Relaxed structures: Fm-3m Au(111) on R-3 ZnGeO3(0001)

3 cells of Au(111) on 1 of ZnGeO3(0001), with [1-21] along [1-210]; the film is strained by −1.4% and −1.4% in the plane and +1.9% along its normal. The learned potential PET-MAD placed the film on the substrate, for up to three pairs of terminations. DFT then relaxed up to 6 Å on each side of the interface, with the rest of the substrate held and the rest of the film rigid, and the same atoms of each slab alone.

The interface (Au15Ge8O24Zn8), relaxed in r2SCAN+rVV10:
55
Lattice="4.9655 0 0 -2.4827 4.3002 0 0 0 43.2" pbc="T T F"
Zn -2.481 4.299 7.214
O 1.858 0.025 7.491
O 4.014 1.595 7.49
O 1.577 2.681 7.493
Ge -0.001 2.866 8.45
Ge 2.482 1.433 8.608
O 0.867 1.595 9.6
O -1.532 2.75 9.602
O 0.666 4.253 9.602
Zn -2.482 4.299 10.422
Zn 0 2.867 11.316
O 1.509 0.121 12.103
O 4.107 1.246 12.103
O 1.833 2.933 12.103
Ge 2.483 1.433 13.012
Ge 0 0 13.309
O 3.342 0.187 14.217
O 0.974 1.313 14.217
O 3.132 2.8 14.217
Zn 0 2.867 14.994
Zn 2.483 1.433 15.922
O -0.65 1.5 16.699
O 1.509 2.988 16.699
O -0.859 4.113 16.699
Ge 0 0 17.608
Ge 0 2.867 17.905
O 0.65 1.367 18.813
O -1.624 3.054 18.813
O 0.974 4.179 18.813
Zn 2.482 1.433 19.57
Zn 4.961 0 20.525
O 1.826 0.045 21.306
O 4.004 1.564 21.306
O 1.6 2.691 21.308
Ge -0.006 2.867 22.294
Ge 2.476 1.433 22.448
O 0.889 1.6 23.406
O -1.55 2.723 23.405
O 0.641 4.276 23.406
Zn 2.476 4.299 23.998
Au 3.308 0.032 26.227
Au 0.833 1.472 26.222
Au -1.653 2.896 26.228
Au 1.637 0.004 28.641
Au 4.112 1.442 28.641
Au 1.63 2.869 28.651
Au 2.426 1.396 31.029
Au -0.056 2.829 31.029
Au 2.426 4.263 31.029
Au 0.767 1.4 33.452
Au 3.25 2.833 33.452
Au 0.767 4.267 33.452
Au 4.079 1.401 35.936
Au 1.597 2.834 35.936
Au -0.886 4.268 35.936

The strained slab of Fm-3m Au(111) alone (Au15), relaxed in r2SCAN+rVV10:
15
Lattice="4.9655 0 0 -2.4827 4.3002 0 0 0 23.04" pbc="T T F"
Au 3.33 0.039 6.698
Au 0.847 1.472 6.698
Au -1.636 2.906 6.698
Au 1.653 0.029 9.139
Au -0.83 1.462 9.138
Au 1.653 2.896 9.139
Au 4.936 0.019 11.521
Au 2.453 1.453 11.521
Au -0.03 2.886 11.521
Au 3.277 0.024 13.944
Au 0.794 1.457 13.944
Au 3.277 2.89 13.944
Au 1.623 0.025 16.428
Au 4.106 1.458 16.428
Au 1.623 2.892 16.428
